Relaxed structures: amorphous Sb27Ge15Si12Se46

A learned potential made each cell by melting and quenching, and DFT then relaxed it at 0 K.

A cell of the glass, with its volume free (Ge15Sb26Se45Si12), relaxed in r2SCAN+rVV10:
98
Lattice="14.2839 0 0 0 14.2839 0 0 0 14.2839" pbc="T T T"
Se 1.717 9.644 0.096
Ge 11.272 12.501 0.303
Se 4.919 1.287 0.44
Se 1.263 2.206 0.467
Si 10.69 10.15 0.831
Si 4.609 13.298 0.841
Se 12.551 8.908 1.448
Se 13.429 12.646 1.392
Sb 9.463 2.398 1.49
Sb 4.396 4.72 1.462
Se 9.594 6.323 1.598
Ge 7.265 8.505 1.567
Sb 9.319 13.739 1.631
Si 2.973 1.3 1.673
Se 6.355 12.312 1.835
Se 13.238 5.455 2.025
Sb 4.992 10.135 2.233
Se 2.783 13.397 2.247
Si 11.61 7.009 2.345
Se 9.008 10.172 2.335
Se 3.53 6.899 2.632
Sb 6.809 4.575 3.078
Sb 13.32 0.148 3.349
Sb 6.676 1.673 3.487
Se 2.833 2.693 3.475
Se 10.697 2.896 3.73
Ge 10.83 13.428 3.791
Se 1.291 10.968 4.292
Se 11.514 11.184 4.362
Se 11.531 7.272 4.61
Se 7.419 7.771 4.585
Se 1.228 5.247 4.805
Si 3.375 6.208 4.786
Ge 13.618 12.221 4.885
Ge 5.255 4.716 5.246
Sb 8.836 2.043 5.37
Sb 4.556 2.104 5.42
Si 9.437 7.355 5.497
Sb 0.515 8.798 5.476
Se 9.52 13.866 5.738
Se 13.501 2.521 5.947
Se 4.475 9.732 5.903
Si 2.983 8.033 6.137
Se 9.213 5.321 6.611
Si 0.573 4.183 6.728
Ge 7.077 9.3 6.652
Se 4.925 13.171 6.737
Se 9.925 8.878 7.138
Ge 6.806 5.373 7.159
Ge 3.182 11.434 7.363
Ge 13.704 12.126 7.363
Se 13.491 5.775 7.684
Sb 11.82 2.002 7.892
Se 14.281 9.813 7.85
Sb 7.139 1.575 8.021
Se 3.301 6.803 8.007
Se 2.148 3.264 8.07
Se 11.503 12.315 8.251
Se 6.687 7.413 8.466
Se 7.873 11.79 8.468
Si 5.739 12.486 8.695
Ge 9.324 7.111 8.801
Sb 1.027 13.543 8.96
Se 6.874 3.894 9.086
Se 9.2 0.662 9.372
Sb 12.04 4.381 9.418
Sb 1.151 7.1 9.55
Se 4.348 11.001 9.627
Ge 13.285 0.816 9.935
Se 5.689 0.219 10.071
Ge 1.64 4.458 10.118
Ge 12.068 11.619 10.487
Sb 10.35 9.522 10.637
Sb 0.513 11.333 10.736
Sb 7.665 10.623 10.868
Si 7.784 0.247 11.126
Se 3.815 4.156 11.134
Sb 14.084 2.97 11.341
Se 3.123 7.876 11.362
Sb 9.984 3.139 11.742
Se 13.672 7.965 11.89
Sb 11.613 13.789 12.037
Se 8.93 5.453 12.17
Sb 1.925 1.177 12.428
Se 8.201 12.723 12.406
Se 7.724 2.023 12.538
Si 3.634 5.902 12.552
Sb 0.111 13.354 12.821
Si 1.328 7.945 12.949
Se 4.145 12.439 13.07
Ge 9.961 8.915 13.197
Se 7.584 8.897 13.302
Ge 10.472 6.534 13.629
Sb 12.788 5.172 13.742
Se 1.756 5.83 13.835
Se 5.52 6.136 13.771
Sb 4.263 9.922 13.751
Sb 11.688 2.512 14

A cell of the glass, with its volume free (Ge15Sb28Se47Si12), relaxed in r2SCAN+rVV10:
102
Lattice="14.5838 0 0 0 14.5838 0 0 0 14.5838" pbc="T T T"
Sb 3.27 8.161 0.392
Sb 11.655 3.461 0.467
Se 9.991 7.245 0.736
Sb 6.162 11.06 0.796
Se 13.594 6.772 1.286
Ge 13.063 12.425 1.408
Sb 3.708 12.514 1.418
Ge 10.356 1.459 1.631
Se 10.88 10.973 1.61
Sb 6.93 6.022 1.666
Ge 2.491 10.189 1.967
Sb 7.503 13.423 2.04
Se 2.947 1.563 2.071
Se 6.588 1.691 2.138
Sb 4.165 5.344 2.331
Sb 11.437 5.754 2.295
Sb 14.428 10.204 2.306
Se 14.347 0.45 2.681
Sb 6.617 9.428 3.143
Ge 8.645 2.364 3.246
Se 0.315 4.278 3.203
Ge 9.652 12.301 3.235
Ge 12.003 0.65 3.281
Si 1.213 2.146 3.333
Se 4.313 13.106 3.84
Sb 5.245 3.137 3.909
Sb 7.791 4.711 4.135
Se 3.05 9.425 4.184
Se 10.23 8.646 4.361
Se 0.167 11.732 4.406
Ge 8.654 10.457 4.533
Ge 4.887 10.9 4.515
Se 11.433 13.254 4.485
Se 11.937 2.545 4.776
Se 8.569 1.007 5.312
Se 13.722 8.079 5.273
Si 0.957 4.265 5.403
Se 1.924 2.2 5.492
Se 2.267 6.069 5.939
Si 14.199 10.209 5.971
Si 11.675 8.676 6.126
Si 10.512 1.714 6.355
Se 5.355 11.193 6.849
Sb 5.351 0.103 6.989
Se 13.907 4.514 6.973
Se 12.222 10.697 7.051
Sb 7.926 10.856 7.132
Se 1.442 10.399 7.373
Se 7.483 8.324 7.531
Se 4.833 2.63 7.573
Se 10.049 3.563 7.582
Se 11.082 7.029 7.594
Se 11.419 14.573 7.594
Si 1.082 5.692 7.878
Se 0.265 1.214 8.332
Se 7.569 14.278 8.395
Si 9.339 7.929 8.763
Se 3.67 13.943 8.801
Se 14.335 7.334 8.898
Si 12.715 1.107 9.138
Si 0.904 9.284 9.261
Ge 3.814 1.664 9.513
Se 2.389 4.874 9.454
Sb 7.42 2.881 9.7
Sb 11.553 3.423 9.73
Se 10.342 9.775 9.699
Sb 6.533 5.639 9.957
Ge 1.49 2.372 10.076
Se 9.014 6.332 10.334
Se 6.725 11.007 10.45
Si 7.259 13.264 10.405
Se 2.801 9.186 10.519
Se 14.008 10.232 10.732
Ge 1.085 13.267 10.748
Se 9.513 13.121 10.93
Se 12.957 14.16 10.873
Si 8.927 10.914 11.079
Sb 9.592 2.249 11.539
Sb 5.446 2.055 11.636
Ge 0.052 6.543 11.601
Sb 14.363 3.668 11.718
Se 2.042 0.622 11.966
Se 5.922 14.102 12.022
Se 12.235 6.671 12.13
Si 1.302 10.059 12.051
Ge 6.086 5.801 12.588
Se 3.71 5.597 12.709
Sb 12.735 1.4 12.853
Se 1.796 12.06 12.893
Sb 9.734 4.57 13.229
Ge 4.936 9.543 13.229
Se 9.267 10.283 13.246
Se 6.828 7.977 13.324
Se 12.781 12.189 13.5
Se 0.918 8.535 13.705
Ge 10.487 12.191 14.111
Sb 0.667 0.751 14.245
Sb 12.188 8.231 14.216
Sb 7.095 3.917 14.272
Sb 0.795 3.618 14.424
Sb 9.022 14.487 14.415
Sb 3.71 3.673 14.561

A cell of the glass, with its volume free (Ge15Sb26Se45Si12), relaxed in r2SCAN+rVV10:
98
Lattice="14.3306 0 0 0 14.3306 0 0 0 14.3306" pbc="T T T"
Se 3.885 12.61 0.171
Si 1.605 12.783 0.438
Sb 13.56 5.848 0.625
Si 10.34 8.004 0.7
Se 1.07 0.588 1.066
Sb 9.41 5.58 1.205
Se 1.736 8.045 1.28
Se 12.467 8.156 1.601
Si 9.961 11.418 1.622
Se 8.339 13.051 1.62
Se 8.827 9.422 1.676
Se 2.875 4.572 1.791
Sb 4.189 2.288 1.937
Se 6.609 3.27 1.98
Se 1.274 11.396 2.21
Si 3.577 11.834 2.318
Se 5.033 10.127 2.543
Sb 12.649 13.611 2.557
Se 11.052 1.301 3.207
Se 14.039 3.313 3.179
Se 11.422 11.411 3.351
Se 10.623 5.423 3.56
Ge 1.878 7.638 3.611
Se 3.838 13.585 3.743
Se 7.033 6.475 3.92
Si 6.65 4.137 4.11
Ge 2.998 5.448 4.079
Si 12.832 1.888 4.499
Se 14.054 6.852 4.544
Se 7.349 0.61 4.585
Se 13.97 14.236 4.734
Ge 0.785 4.68 4.797
Se 7.868 11.481 4.835
Si 9.14 6.567 4.856
Sb 4.866 9.828 5.106
Se 3.323 2.236 5.217
Sb 2.016 9.763 5.154
Si 4.587 4.054 5.26
Se 10.252 8.522 5.264
Sb 8.491 2.825 5.494
Si 8.369 13.446 5.949
Sb 4.603 12.623 6.029
Se 10.611 13.66 6.184
Se 12.214 2.902 6.475
Ge 8.853 10.078 6.54
Se 12.971 10.85 6.671
Se 8.75 5.611 6.9
Ge 0.061 3.851 6.982
Sb 2.512 7.86 7.212
Ge 10.785 11.568 7.336
Ge 5.691 0.579 7.508
Sb 2.095 12.296 7.55
Sb 13.996 7.907 7.641
Ge 6.876 2.787 7.664
Sb 5.156 4.86 7.666
Sb 7.114 8.495 7.958
Se 7.587 13.451 8.083
Sb 10.764 6.687 8.212
Sb 1.146 1.806 8.26
Ge 3.13 10.039 8.614
Se 14.262 5.472 8.737
Ge 13.579 11.626 8.98
Sb 3.431 3.124 9.334
Sb 5.696 10.666 9.261
Ge 8.559 3.238 9.559
Se 11.183 11.872 9.634
Sb 9.348 8.786 9.74
Se 10.009 1.326 9.844
Sb 4.961 0.831 10.114
Se 14.022 9.175 10.077
Sb 3.056 13.073 10.166
Sb 13.542 2.696 10.284
Se 10.266 5.104 10.34
Se 6.361 6.163 10.433
Se 3.012 7.145 10.789
Se 13.155 0.267 11.059
Sb 2.14 9.627 11.062
Se 7.514 2.998 11.744
Sb 8.663 6.743 11.682
Se 5.653 9.725 11.719
Ge 1.027 13.993 11.651
Si 8.931 1.207 11.843
Si 5.077 7.519 11.753
Sb 3.425 4.257 12.109
Se 7.951 13.479 12.142
Sb 0.659 3.58 12.659
Se 14.015 6.903 12.66
Se 10.703 8.582 12.871
Se 0.424 12.07 12.98
Ge 1.859 1.337 13.262
Sb 4.459 1.834 13.332
Ge 13.135 9.048 13.52
Se 10.184 1.317 13.755
Se 5.28 7.141 13.991
Se 11.035 12.007 14.007
Si 9.336 13.541 13.965
Se 11.359 4.593 14.212
Ge 2.93 6.332 14.212

A cell of the glass, with its volume free (Ge15Sb28Se47Si12), relaxed in r2SCAN+rVV10:
102
Lattice="14.5368 0 0 0 14.5368 0 0 0 14.5368" pbc="T T T"
Sb 1.158 5.725 0.018
Se 11.498 0.341 0.303
Sb 7.789 13.495 0.395
Sb 12.653 4.705 0.546
Sb 9.509 7.699 0.591
Se 13.558 8.681 0.722
Se 4.158 13.728 0.794
Se 10.203 3.753 0.865
Sb 2.616 3.43 1.016
Ge 5.124 7.855 1.063
Se 2.252 10.252 1.285
Se 6.694 6.019 1.419
Sb 10.436 10.202 1.782
Sb 5.9 11.878 1.817
Sb 5.91 2.229 2.65
Se 14.201 12.684 2.57
Si 13.701 7.676 2.794
Se 12.729 5.619 3.044
Se 8.075 10.11 3.012
Sb 2.241 12.238 2.976
Sb 4.392 4.736 3.076
Se 1.36 7.066 3.217
Si 2.56 9.017 3.186
Ge 11.058 13.056 3.322
Se 8.638 13.875 3.312
Se 4.716 8.305 3.409
Sb 8.233 3.113 4.202
Sb 9.893 6.375 4.334
Se 12.882 9.161 4.317
Se 1.308 0.859 4.438
Si 8.473 11.887 4.427
Si 14.068 13.951 4.449
Se 12.092 0.594 4.53
Ge 6.609 5.336 4.821
Se 2.114 10.408 4.907
Sb 4.983 1.087 5.252
Ge 3.787 3.481 5.445
Se 10.49 11.717 5.391
Si 11.725 7.666 5.668
Se 6.554 11.797 5.707
Se 7.865 7.144 5.863
Sb 10.655 4.296 6.243
Ge 7.304 1.812 6.323
Se 1.628 3.896 6.361
Se 14.116 12.792 6.356
Ge 0.997 1.652 6.707
Sb 13.163 5.745 6.765
Sb 3.679 13.403 6.783
Se 5.254 4.844 6.961
Ge 12.24 14.303 7.042
Se 8.751 0.113 7.223
Se 2.034 6.984 7.341
Se 10.593 8.786 7.317
Si 7.342 12.896 7.571
Se 13.456 1.845 7.739
Se 14.001 9.794 7.731
Ge 7.119 3.616 8.007
Se 2.559 0.678 8.231
Sb 5.137 8.806 8.176
Sb 9.046 5.51 8.301
Ge 1.394 8.815 8.716
Se 3.142 10.454 8.719
Se 5.45 13.504 8.704
Si 12.336 8.637 8.78
Se 8.51 11.414 8.832
Ge 11.532 12.145 9.15
Se 12.765 6.452 9.255
Ge 2.519 6.076 9.562
Se 1.73 3.853 9.778
Se 10.13 3.596 9.868
Se 13.97 12.918 9.973
Se 6.43 2.853 10.178
Sb 6.454 10.485 10.219
Sb 5.016 6.82 10.288
Se 11.727 9.803 10.655
Se 10.632 13.551 10.955
Sb 0.978 7.667 11.081
Ge 14.12 10.628 11.228
Si 8.376 3.445 11.266
Se 7.97 8.642 11.258
Sb 1.753 0.284 11.793
Si 12.704 13.411 11.843
Sb 3.543 8.665 11.964
Se 2.811 12.425 12.058
Se 4.151 1.147 12.243
Se 12.393 2.716 12.416
Sb 1.713 3.715 12.385
Se 8.049 5.326 12.526
Se 6.595 12.977 12.525
Se 8.688 1.626 12.681
Si 4.496 13.59 13.084
Si 13.15 0.669 13.267
Se 13.244 11.702 13.27
Sb 4.312 4.454 13.45
Ge 8.247 9.494 13.522
Sb 12 7.24 13.738
Si 10.606 2.195 13.805
Sb 9.752 11.652 13.911
Ge 3.468 6.933 14.018
Se 0.653 0.483 14.204
Sb 5.717 10.044 14.18
Ge 6.969 4.101 14.378

A cell of the glass, with its volume free (Ge15Sb26Se45Si12), relaxed in r2SCAN+rVV10:
98
Lattice="14.1955 0 0 0 14.1955 0 0 0 14.1955" pbc="T T T"
Se 10.713 1.984 0.034
Se 3.716 13.414 0.049
Ge 12.985 2.618 0.245
Si 2.194 11.709 0.247
Sb 7.775 11.88 0.214
Se 2.342 4.694 0.629
Si 9.556 7.739 0.632
Se 11.226 9.248 0.602
Ge 3.383 9.625 0.642
Se 12.011 12.653 0.694
Se 10.386 5.644 0.867
Ge 3.381 2.548 1.35
Ge 12.73 6.066 1.357
Ge 10.664 0.21 1.709
Sb 1.779 7.77 1.653
Se 6.152 6.943 1.949
Se 13.271 3.865 2.237
Se 1.07 12.017 2.166
Ge 4.552 13.341 2.326
Sb 6.581 0.96 2.389
Ge 8.184 8.244 2.562
Sb 6.959 4.445 2.691
Sb 8.539 13.079 2.702
Sb 4.71 10.654 2.798
Sb 14.185 9.688 2.858
Sb 1.503 1.791 3.236
Se 4.434 3.963 3.184
Se 12.113 0.465 3.659
Se 12.947 6.989 3.709
Sb 7.336 10.359 3.845
Se 10.952 10.346 4.047
Se 3.066 14.038 4.084
Se 9.18 6.911 4.35
Sb 3.472 6.854 4.614
Si 11.101 8.1 4.573
Se 9.119 2.552 4.846
Si 11.251 1.928 5.213
Sb 1.62 8.996 5.203
Sb 5.016 2.368 5.365
Se 12.654 3.77 5.465
Sb 3.728 10.883 5.544
Ge 2.333 2.933 5.574
Si 11.678 10.553 6.238
Sb 6.173 4.834 6.322
Sb 5.23 8.508 6.254
Se 13.619 11.756 6.289
Sb 1.986 5.384 6.566
Ge 7.014 13.522 6.728
Se 11.695 8.315 6.803
Ge 8.269 3.107 7.229
Se 11.689 1.001 7.293
Se 1.2 1.605 7.302
Si 13.332 2.584 7.273
Se 10.283 11.82 7.479
Se 9.827 5.185 7.744
Se 6.411 11.231 7.733
Se 4.986 0.485 7.852
Sb 0.907 8.291 7.941
Se 2.578 12.059 8.09
Sb 4.115 4.519 8.336
Sb 8.609 10 8.257
Ge 3.609 8.432 8.392
Ge 0.47 10.933 8.365
Se 8.5 0.12 8.58
Se 13.412 4.049 9.059
Si 6.539 0.673 9.516
Si 11.209 4.45 9.495
Se 4.338 6.669 9.822
Sb 4.003 10.671 9.839
Sb 8.531 6.126 9.907
Se 6.376 2.866 10.245
Se 10.28 2.61 10.488
Ge 13.472 11.652 10.54
Se 10.983 6.302 10.808
Se 12.185 9.64 10.845
Se 8.534 10.818 10.758
Se 11.617 13.183 10.754
Si 8.366 3.733 11.101
Se 2.24 13.647 11.104
Se 1.909 9.841 11.189
Se 5.977 13.425 11.169
Si 10.652 11.217 11.45
Sb 0.503 1.353 11.543
Se 2.507 3.015 11.469
Se 1.388 6.562 11.879
Ge 1.095 11.862 12.217
Sb 8.167 14.051 12.503
Se 13.315 4.124 12.653
Si 1.412 4.496 12.797
Se 5.676 5.2 12.888
Se 8.228 7.956 12.989
Se 4.753 8.785 13.039
Sb 14.082 7.752 13.662
Sb 6.228 1.566 13.777
Sb 7.861 3.957 13.752
Si 6.202 7.186 13.791
Ge 10.323 11.337 13.866
Se 0.443 0.944 14.17

A cell of the glass, with its volume free (Ge15Sb28Se47Si12), relaxed in r2SCAN+rVV10:
102
Lattice="14.4782 0 0 0 14.4782 0 0 0 14.4782" pbc="T T T"
Se 14.231 4.127 0.231
Se 12.508 10.737 0.177
Se 6.365 0.052 0.566
Se 7.071 10.645 0.612
Se 12.089 1.383 0.669
Se 9.724 13.046 0.751
Sb 13.681 6.935 1.137
Sb 9.994 4.396 1.339
Se 8.183 6.358 1.469
Se 1.682 6.664 1.98
Ge 2.917 14.04 2.076
Sb 1.578 1.85 2.692
Se 1.641 12.092 2.696
Se 12.602 13.321 2.765
Sb 5.602 3.954 2.85
Sb 9.103 2.231 3.036
Se 13.567 8.902 2.983
Sb 11.892 5.307 3.309
Sb 4.5 6.558 3.619
Si 0.837 7.755 3.799
Sb 6.776 8.475 3.875
Se 5.251 10.676 3.854
Si 0.066 13.117 3.946
Sb 4.929 14.215 3.911
Ge 3.907 2.278 4.088
Se 10.526 10.506 4.114
Sb 11.675 2.564 4.361
Sb 9.899 6.81 4.73
Si 11.867 12.244 4.651
Sb 7.708 3.991 4.82
Se 0.711 0.666 4.873
Se 2.132 9.161 5.072
Se 0.359 6.15 5.395
Se 13.868 11.775 5.677
Sb 11.624 8.821 5.824
Se 10.685 13.779 5.845
Si 5.875 10.869 6.047
Sb 3.102 13.543 6.116
Sb 4.845 5.432 6.195
Se 7.386 12.507 6.246
Sb 2.837 3.41 6.285
Se 6.666 8.737 6.494
Sb 7.979 1.836 6.742
Si 1.515 7.667 6.665
Ge 9.995 5.406 6.97
Ge 5.223 0.584 7.146
Sb 10.781 2.896 7.078
Se 3.999 11.182 7.349
Sb 9.643 9.784 7.738
Se 3.39 6.957 7.789
Si 11.218 13.294 8.037
Sb 7.708 5.996 8.23
Se 0.082 4.232 8.316
Se 11.75 6.521 8.344
Se 0.295 8.377 8.442
Sb 4.258 2.619 8.679
Se 11.729 11.171 8.66
Ge 7.65 12.175 8.735
Se 12.933 0.061 8.781
Se 9.309 14.124 9.021
Sb 7.158 3.227 9.169
Se 5.84 13.929 9.281
Se 2.119 13.476 9.533
Ge 12.481 4.314 9.661
Sb 1.189 6.149 9.661
Sb 9.752 7.593 9.721
Ge 4.244 12.108 9.862
Ge 2.171 1.419 10.321
Ge 11.221 0.904 10.49
Se 5.021 5.986 10.704
Se 2.666 8.866 11.073
Se 6.604 9.46 11.217
Ge 0.307 12.545 11.239
Se 13.607 5.928 11.503
Se 13.146 9.331 11.494
Se 13.762 2.203 11.715
Ge 4.756 8.12 11.81
Se 2.409 4.411 12.087
Se 9.69 10.562 12.126
Se 7.392 12.921 12.092
Se 11.671 13.582 12.121
Sb 3.877 0.721 12.344
Se 8.265 5.653 12.317
Ge 1.928 10.84 12.364
Si 0.186 4.126 12.509
Ge 6.706 0.784 12.595
Si 6.003 5.589 12.725
Se 9.357 1.825 12.943
Si 11.482 9.548 13.027
Ge 7.914 9.407 13.241
Sb 11.747 3.243 13.407
Se 0.523 13.541 13.507
Se 5.851 3.599 13.724
Se 11.016 7.366 13.733
Sb 0.031 9.319 13.749
Si 10.614 0.15 13.828
Se 3.753 11.329 13.793
Si 8.754 7.212 13.91
Se 5.159 7.284 14.026
Sb 3.316 2.938 14.055
Ge 2.82 13.528 14.099
Si 7.62 12.787 14.32
